Relaxed structures: Fm-3m Pt(110) on R-3m SrNiF6(11-20)

5 cells of Pt(110) on 2 of SrNiF6(11-20), with [1-11] along [0001]; the film is strained by +1.2% and −3.1% in the plane and +1.8% along its normal. The learned potential PET-MAD placed the film on the substrate, for up to three pairs of terminations. DFT then relaxed up to 6 Å on each side of the interface, with the rest of the substrate held and the rest of the film rigid, and the same atoms of each slab alone.

The interface (F72Ni12Pt45Sr12), relaxed in r2SCAN+rVV10:
141
Lattice="3.1424 5.8058 0 -6.1036 5.8058 0 0 0 48" pbc="T T F"
F -4.9 5.128 7.298
F -0.277 5.128 7.298
F -2.716 6.511 7.281
F 1.907 6.511 7.281
F -2.979 4.227 8.454
F 1.644 4.227 8.454
Ni -3.794 5.814 8.485
Ni 0.829 5.814 8.485
F -4.609 7.401 8.481
F 0.014 7.401 8.481
Sr -0.744 2.912 8.688
Sr -2.224 8.718 8.688
F -4.88 5.171 9.766
F -0.257 5.171 9.766
F -2.683 6.445 9.75
F 1.94 6.445 9.75
F 0.445 2.3 10.904
F -1.943 3.526 10.896
F -1.035 8.105 10.904
F -3.423 9.331 10.896
Ni -3.054 2.907 12.135
Ni 1.569 2.907 12.135
F -3.8 4.515 12.132
F 0.823 4.515 12.132
Sr -1.486 5.809 12.093
Sr 3.137 5.809 12.093
F -3.787 7.105 12.118
F 0.836 7.105 12.118
F 0.437 2.296 13.355
F -1.918 3.51 13.355
F -1.043 8.102 13.355
F -3.398 9.315 13.355
F -4.926 5.199 14.422
F -0.303 5.199 14.422
F -2.658 6.412 14.422
F 1.965 6.412 14.422
Sr -0.74 2.903 15.649
F -3.057 4.187 15.649
F 1.566 4.187 15.649
Ni -3.792 5.806 15.649
Ni 0.831 5.806 15.649
F -4.527 7.424 15.649
F 0.095 7.424 15.649
Sr -2.221 8.709 15.649
F -4.926 5.199 16.876
F -0.303 5.199 16.876
F -2.658 6.412 16.876
F 1.965 6.412 16.876
F 0.437 2.296 17.943
F -1.918 3.51 17.943
F -1.043 8.102 17.943
F -3.398 9.315 17.943
Sr 0 0 19.17
Ni -3.052 2.903 19.17
Ni 1.571 2.903 19.17
F -3.787 4.521 19.17
F 0.836 4.521 19.17
Sr -1.481 5.806 19.17
F -3.797 7.09 19.17
F 0.826 7.09 19.17
F 0.437 2.296 20.397
F -1.918 3.51 20.397
F -1.043 8.102 20.397
F -3.398 9.315 20.397
F -4.926 5.199 21.464
F -0.303 5.199 21.464
F -2.658 6.412 21.464
F 1.965 6.412 21.464
F 0.07 7.437 22.643
Sr -0.766 2.937 22.662
F -3.043 4.202 22.722
Ni -3.812 5.807 22.696
Ni 0.827 5.831 22.686
F -4.581 7.418 22.734
Sr -2.218 8.685 22.658
F 1.597 4.217 22.791
F -4.972 5.125 23.89
F -0.321 5.213 23.901
F 1.92 6.528 23.94
F -2.737 6.452 23.99
F -0.921 8.061 25.011
F -1.767 3.57 25.149
F -3.223 9.094 25.445
F 0.591 2.188 25.542
Sr -2.958 11.561 25.915
Sr -1.39 5.834 25.986
Ni -3.061 2.971 26.336
F -3.817 4.61 26.276
F 0.907 4.725 26.306
F 0.878 7.195 26.549
Ni 1.659 3.085 26.727
F -3.84 7.183 27.463
F -1.236 8.021 27.584
F -2.079 3.71 27.73
F -3.27 9.966 27.872
F 0.433 2.975 28.045
Pt -3.887 6.613 29.548
Pt 2.825 5.422 29.609
Pt -1.393 7.786 29.649
Pt -2.083 3.111 29.733
Pt 0.347 4.239 29.726
Pt 0.062 1.87 30.944
Pt -4.274 4.32 30.873
Pt -1.782 5.462 30.906
Pt 0.725 6.556 30.902
Pt -3.582 8.906 30.933
Pt -2.106 3.114 32.345
Pt -3.908 6.59 32.302
Pt -1.428 7.771 32.3
Pt 0.362 4.249 32.392
Pt 2.845 5.403 32.374
Pt -4.246 4.271 33.736
Pt 0.694 6.601 33.746
Pt 0.046 1.927 33.764
Pt -1.783 5.448 33.751
Pt -3.573 8.894 33.764
Pt -2.105 3.107 35.159
Pt 0.373 4.268 35.159
Pt 2.85 5.429 35.159
Pt -3.918 6.59 35.159
Pt -1.44 7.751 35.159
Pt 0.041 1.945 36.547
Pt -4.25 4.268 36.547
Pt -1.772 5.429 36.547
Pt 0.705 6.59 36.547
Pt -3.585 8.912 36.547
Pt -2.103 3.107 37.96
Pt 0.375 4.268 37.96
Pt 2.852 5.429 37.96
Pt -3.916 6.59 37.96
Pt -1.438 7.751 37.96
Pt 0.044 1.944 39.458
Pt -4.247 4.267 39.458
Pt -1.769 5.428 39.458
Pt 0.708 6.589 39.458
Pt -3.582 8.911 39.458
Pt -2.102 3.105 40.68
Pt 0.376 4.266 40.68
Pt 2.853 5.428 40.68
Pt -3.915 6.589 40.68
Pt -1.437 7.75 40.68

The strained slab of Fm-3m Pt(110) alone (Pt45), relaxed in r2SCAN+rVV10:
45
Lattice="3.1424 5.8058 0 -6.1036 5.8058 0 0 0 25.6" pbc="T T F"
Pt -2.076 3.136 7.328
Pt 0.402 4.297 7.328
Pt 2.879 5.458 7.328
Pt -3.889 6.62 7.328
Pt -1.411 7.781 7.328
Pt 0.069 1.975 8.528
Pt -4.222 4.297 8.529
Pt -1.744 5.458 8.529
Pt 0.734 6.62 8.529
Pt -3.557 8.942 8.529
Pt -2.077 3.136 10.032
Pt 0.401 4.297 10.032
Pt 2.878 5.458 10.032
Pt -3.89 6.62 10.032
Pt -1.412 7.781 10.032
Pt 0.068 1.975 11.397
Pt -4.222 4.298 11.397
Pt -1.745 5.459 11.397
Pt 0.733 6.62 11.397
Pt -3.558 8.942 11.397
Pt -2.077 3.136 12.807
Pt 0.401 4.297 12.807
Pt 2.878 5.459 12.807
Pt -3.89 6.62 12.807
Pt -1.412 7.781 12.807
Pt 0.069 1.975 14.196
Pt -4.222 4.298 14.196
Pt -1.744 5.459 14.196
Pt 0.733 6.62 14.196
Pt -3.557 8.942 14.196
Pt -2.075 3.136 15.609
Pt 0.403 4.298 15.609
Pt 2.88 5.459 15.609
Pt -3.888 6.62 15.609
Pt -1.41 7.781 15.609
Pt 0.072 1.974 17.107
Pt -4.219 4.296 17.107
Pt -1.741 5.458 17.107
Pt 0.737 6.619 17.107
Pt -3.554 8.941 17.107
Pt -2.074 3.135 18.329
Pt 0.404 4.296 18.329
Pt 2.882 5.457 18.329
Pt -3.887 6.619 18.329
Pt -1.409 7.78 18.329
